Relaxed structures from a DFT study of the aqueous cleavage of the Si-N bond of Si(OH)2-NH in the ring Si(OH)2NH(SiH2NH) (a cluster model of silicon nitride) by F⁻; 3 further explicit waters

They can include metastable forms and fragments. Learned potentials proposed many of the starting structures.

The reactants' complex (1 F, 12 H, 2 N, 5 O and 2 Si atoms, charge -1, singlet), relaxed in B3LYP-D4 in a continuum of water:
22
pbc="F F F"
O -0.046 0.078 -2.119
Si -0.922 0.304 -0.756
O -0.265 1.492 0.144
N -1.275 -1.201 0.077
Si -2.996 -1.013 -0.183
N -2.625 0.495 -0.957
F 2.26 1.685 0.333
O 2.425 1.151 -2.179
O -0.203 -0.892 2.756
O 2.442 -0.203 2.103
H 0.864 0.475 -2.19
H 0.736 1.59 0.217
H -0.763 -2.072 -0.054
H -3.6 -2.065 -1.039
H -3.814 -0.897 1.049
H -3.195 1.307 -1.172
H 3.098 0.471 -2.332
H 2.477 1.362 -1.201
H -0.64 -0.975 1.877
H 0.726 -0.653 2.536
H 2.415 0.51 1.404
H 2.9 -0.948 1.686

The products' complex (1 F, 12 H, 2 N, 5 O and 2 Si atoms, charge -1, singlet), relaxed in B3LYP-D4 in a continuum of water:
22
pbc="F F F"
O -2.406 -0.223 -0.014
Si -1.227 0.922 0.159
O -0.247 1.108 -1.065
N -0.366 0.663 1.632
Si 1.327 0.599 1.929
N 2.05 -0.86 1.302
F -2.161 2.249 0.386
O -1.218 -2.579 -0.807
O 1.065 -1.196 -1.36
O -1.036 2.123 -3.364
H -2.066 -1.117 -0.265
H -0.335 -2.176 -1.027
H -0.945 0.483 2.454
H 1.485 0.726 3.403
H 2.061 1.697 1.257
H 1.766 -1.734 1.751
H -1.042 -3.182 -0.069
H 3.07 -0.852 1.237
H 1.497 -1.166 -0.468
H 0.594 -0.313 -1.379
H -0.748 1.751 -2.474
H -1.119 3.076 -3.218

An intermediate (1 F, 12 H, 2 N, 5 O and 2 Si atoms, charge -1, singlet), relaxed in B3LYP-D4 in a continuum of water:
22
pbc="F F F"
O 2.424 -1.17 -1.024
Si 1.108 -0.53 -0.177
O 1.073 1.163 -0.095
N -0.195 -1.498 0.544
Si -1.032 -1.852 -0.925
N -0.03 -0.673 -1.689
F 2.01 -0.547 1.301
O 0.331 2.332 2.227
O -1.019 1.829 -1.982
O -1.816 0.501 1.966
H 3.22 -1.244 -0.478
H 0.471 1.573 -0.745
H -0.129 -2.014 1.417
H -2.488 -1.546 -0.893
H -0.901 -3.249 -1.429
H 0.377 -0.837 -2.609
H 0.696 1.912 1.404
H 0.941 2.072 2.933
H -0.78 0.845 -1.929
H -1.809 1.923 -1.429
H -1.139 1.187 2.154
H -1.314 -0.177 1.459

A reactant or product on its own (6 H, 2 N, 2 O and 2 Si atoms, singlet), relaxed in B3LYP-D4 in a continuum of water:
12
pbc="F F F"
O -1.851 0.786 0.916
Si -0.791 0.065 -0.119
O -1.763 -0.429 -1.348
N 0.613 0.949 -0.576
Si 1.703 -0.252 0.051
N 0.274 -1.128 0.515
H -1.491 1.16 1.735
H -2.71 -0.231 -1.303
H 0.756 1.84 -1.038
H 2.563 -0.924 -0.955
H 2.57 0.195 1.168
H 0.127 -2.03 0.954

A reactant or product on its own (1 F, 7 H, 2 N, 2 O and 2 Si atoms, singlet), relaxed in B3LYP-D4 in a continuum of water:
14
pbc="F F F"
N 0.699 -1.78 -0.209
Si -0.907 -1.206 -0.544
N -0.975 0.436 0.021
Si 0.277 1.583 0.094
O 0.202 2.553 1.407
O 1.701 0.819 -0.094
F 0.173 2.684 -1.086
H 1.102 -2.432 -0.884
H 0.895 -2.119 0.735
H -2 -1.938 0.14
H -1.07 -1.332 -2.013
H -1.899 0.759 0.318
H 0.206 2.145 2.286
H 1.595 -0.171 -0.172
